Relaxed point defects in Sr3LaMn2O8 (Amm2)

Each is one defect in a periodic cell, named by the atoms that it adds and removes. Nearby atoms may have rearranged, and its site needn't be the most stable one. Unless it was free, the lattice is the bulk crystal's, which may come from another functional.

One O vacancy (La6Mn12O47Sr18, net moment 44 μB), relaxed in r2SCAN:
83
Lattice="-10.9267 0 0 -5.4633 -8.1978 6.1705 21.8533 16.3956 0" pbc="T T T"
Sr -5.449 -0.01 0.028
Sr 0.007 0.013 0.011
Sr 0.013 5.458 0.015
Sr 5.466 5.458 0.016
Sr 10.928 10.929 0.013
Mn -8.184 -0.006 1.735
Mn -2.722 0 1.728
Mn -5.471 2.736 1.72
Mn -0.008 2.736 1.725
Mn 2.734 5.459 1.742
Mn 8.206 5.478 1.729
Mn 5.469 8.204 1.732
Mn 10.923 8.184 1.71
Mn 8.193 10.921 1.718
Mn 13.654 10.935 1.739
Mn 16.383 13.647 1.725
Mn 10.923 13.671 1.731
O -9.556 -1.399 1.765
O -6.845 -1.384 1.786
O -4.073 -1.423 1.76
O -1.39 -1.363 1.771
O -6.851 1.374 1.776
O -4.071 1.385 1.771
O -1.376 1.394 1.781
O 1.393 1.383 1.766
O -1.391 4.075 1.781
O 1.408 4.095 1.767
O 4.081 4.066 1.78
O 6.844 4.128 1.769
O 4.053 6.811 1.79
O 9.572 6.81 1.772
O 1.392 6.855 1.77
O 6.907 6.974 1.761
O 9.433 9.493 1.753
O 12.306 9.55 1.764
O 4.149 9.574 1.79
O 17.735 12.201 1.77
O 9.556 12.35 1.821
O 12.298 12.3 1.776
O 14.979 12.329 1.79
La -8.218 -2.729 3.468
La -2.747 -2.689 3.471
Sr -5.45 -0.005 3.504
Sr 0.011 0.016 3.517
La -2.75 2.744 3.462
La 2.72 2.72 3.467
Sr 0.012 5.455 3.509
Sr 5.47 5.459 3.515
La 13.621 8.208 3.471
Sr 10.927 10.92 3.511
La 8.252 8.141 3.551
Sr 16.341 10.973 3.574
O -10.911 -2.71 3.73
O -5.429 -2.742 3.72
O -2.731 -0.031 3.718
O 2.735 -0.01 3.688
O 0.01 2.747 3.704
O 5.472 2.74 3.723
O 2.727 5.456 3.713
O 8.188 5.479 3.718
O 10.94 8.203 3.722
O 5.632 8.314 3.688
O 8.051 10.723 3.66
O 13.634 10.912 3.715
O 13.671 8.195 5.844
O -8.19 -2.726 5.858
O -2.714 -2.736 5.858
O 2.657 2.654 5.896
O 8.194 2.732 5.861
O 8.225 8.173 5.9
O -10.942 -5.455 5.964
O -5.478 -5.453 5.987
O -5.457 -0.003 5.963
O 0.112 0.134 5.999
O 5.442 5.457 5.974
O 10.916 5.451 5.973
Sr -2.739 -5.477 6.14
Sr 2.789 -0.056 6.093
Sr -0.062 2.785 6.126
Sr -8.206 -5.458 6.156
Sr -2.732 0.01 6.156
Sr 2.73 5.46 6.152
Sr 8.186 5.456 6.162
